Relaxed structures: Hg0.4375Mg0.5625S/GaAs on Ge(110)

Each layer is strained to the substrate's lattice, and an alloy is one quasirandom cell.

A superlattice of the two layers (As32Ga32Hg14Mg18S32), relaxed in r2SCAN:
128
Lattice="7.9903 0 0 0 11.3 0 0 0 32.5781" pbc="T T T"
Hg 4.016 0.112 0.901
Hg 7.97 0.102 0.899
Hg 7.956 5.753 0.865
S 2.018 4.089 1.02
S 2 9.746 1.004
S 5.993 9.703 1.029
S 5.955 4.031 1.064
Mg 4.004 5.504 1.107
Mg 6.011 2.682 3.146
Hg 1.999 8.289 3.082
S 4.099 1.207 3.23
S 7.913 1.2 3.237
Hg 2.007 2.646 3.193
S 0 6.74 3.24
S 3.999 6.709 3.2
Hg 5.995 8.311 3.172
S 5.991 4.017 5.197
S 2.004 9.797 5.156
Mg 4.017 11.127 5.217
Mg 7.97 11.121 5.233
S 2.009 4.096 5.316
Mg 4.021 5.438 5.265
Mg 7.975 5.407 5.252
S 5.987 9.725 5.306
S 3.996 1.273 7.177
S 7.98 1.287 7.188
Mg 5.983 2.664 7.23
S 7.921 6.846 7.206
Hg 2.037 8.291 7.206
Mg 1.997 2.636 7.259
S 4.088 6.774 7.3
Mg 5.981 8.282 7.263
S 5.89 3.915 9.323
S 2.059 4.009 9.263
Mg 4.006 5.452 9.347
Hg 7.934 5.457 9.334
S 5.992 9.618 9.286
S 2.002 9.701 9.328
Hg 4.025 11.256 9.347
Hg 7.962 11.244 9.351
Hg 2.023 2.721 11.44
Mg 5.995 2.708 11.424
S 3.998 6.681 11.446
Hg 2.018 8.288 11.416
Hg 5.97 8.317 11.443
S 4.091 1.221 11.548
S 7.92 1.248 11.533
S 7.986 6.746 11.525
S 5.991 4.043 13.471
Mg 4.006 5.456 13.542
S 1.999 9.8 13.46
Mg 4.003 11.122 13.53
Mg 7.984 11.129 13.509
S 2.003 4.097 13.596
Mg 7.981 5.438 13.564
S 5.994 9.746 13.557
S 7.984 1.267 15.549
Mg 1.997 2.679 15.55
Mg 5.993 2.709 15.496
S 4.03 6.887 15.542
S 7.957 6.887 15.549
Mg 5.993 8.325 15.52
S 4.002 1.27 15.556
Hg 1.998 8.544 15.734
As 1.997 4.335 17.531
As 5.993 4.316 17.528
As 5.993 9.97 17.525
Ga 4.052 0.111 17.62
Ga 7.934 0.112 17.617
Ga 4.001 5.706 17.585
Ga 7.984 5.707 17.588
As 1.997 10.111 17.705
As 4.004 7.224 19.525
As 7.981 7.226 19.525
As 4.002 1.602 19.558
As 7.983 1.602 19.558
Ga 1.998 3.019 19.563
Ga 5.992 3.026 19.577
Ga 1.998 8.617 19.624
Ga 5.992 8.66 19.571
Ga 3.996 0.167 21.546
Ga 7.989 0.167 21.548
Ga 0 5.826 21.539
Ga 3.994 5.828 21.544
As 1.997 4.411 21.576
As 5.992 4.418 21.584
As 1.998 10.052 21.602
As 5.992 10.053 21.58
As 0 1.588 23.549
As 3.995 1.589 23.545
As 0 7.237 23.546
Ga 1.997 3.004 23.575
Ga 5.992 3.003 23.578
As 3.994 7.233 23.559
Ga 1.998 8.649 23.6
Ga 5.991 8.647 23.583
Ga 3.996 0.18 25.541
Ga 7.988 0.181 25.548
Ga 7.989 5.828 25.542
As 1.995 4.413 25.582
As 5.993 4.411 25.586
Ga 3.995 5.826 25.564
As 1.997 10.069 25.592
As 5.992 10.065 25.582
As 3.995 1.596 27.534
As 7.989 7.249 27.534
As 7.989 1.584 27.552
Ga 1.995 3.004 27.588
Ga 5.994 3.005 27.596
As 3.995 7.246 27.562
Ga 1.998 8.658 27.595
Ga 5.99 8.66 27.593
Ga 3.993 0.172 29.509
Ga 7.988 0.161 29.538
Ga 0 5.83 29.516
As 2.004 4.438 29.583
As 5.984 4.441 29.592
Ga 3.993 5.87 29.579
As 2.004 10.06 29.613
As 5.982 10.061 29.616
As 0 1.629 31.475
As 3.992 1.616 31.459
As 7.989 7.285 31.455
Ga 2.001 2.991 31.561
Ga 5.986 2.984 31.562
Ga 2.055 8.582 31.581
Ga 5.933 8.576 31.582
As 3.993 7.13 31.651
